Relaxed crystal structures

TeO3 (Pnna), relaxed in PBE:
{"group": "Pnna", "cell": {"a": 5.226, "b": 4.955, "c": 8.466}, "sites": [["Te", "4c", 0.25, 0, 0.0927], ["O", "4d", 0.1129, 0.25, 0.25], ["O", "8e", 0.5645, 0.2106, 0.0739]]}

TeO3 (R-3), relaxed in PBE:
{"group": "R-3", "cell": {"a": 5.247, "c": 17.193}, "sites": [["Te", "6c", 0, 0, 0.3332], ["O", "18f", 0.3812, -0.0002, 0.0644]]}

TeO3 (Fddd), relaxed in PBE:
{"group": "Fddd", "origin": 2, "cell": {"a": 6.062, "b": 8.645, "c": 18.156}, "sites": [["Te", "16g", 0.125, 0.125, 0.7086], ["O", "16e", 0.834, 0.125, 0.125], ["O", "32h", 0.6274, 0.3523, 0.0292]]}

TeO3 (P41), relaxed in PBE:
{"group": "P4_1", "cell": {"a": 6.467, "c": 6.729}, "sites": [["Te", "4a", 0.3295, -0.0826, 0], ["O", "4a", 0.23, 0.0703, 0.249], ["O", "4a", 0.6432, 0.1999, 0.2075], ["O", "4a", 0.8255, 0.2552, 0.0975]]}

TeO3 (R32), relaxed in PBE:
{"group": "R32", "cell": {"a": 5.075, "c": 14.522}, "sites": [["Te", "6c", 0, 0, 0.0936], ["O", "9d", 0.7108, 0, 0], ["O", "9e", 0.3512, 0, 0.5]]}

TeO3 (Fd-3m), relaxed in PBE:
{"group": "Fd-3m", "origin": 2, "cell": {"a": 10.159}, "sites": [["Te", "16c", 0, 0, 0], ["O", "48f", 0.3245, 0.125, 0.125]]}
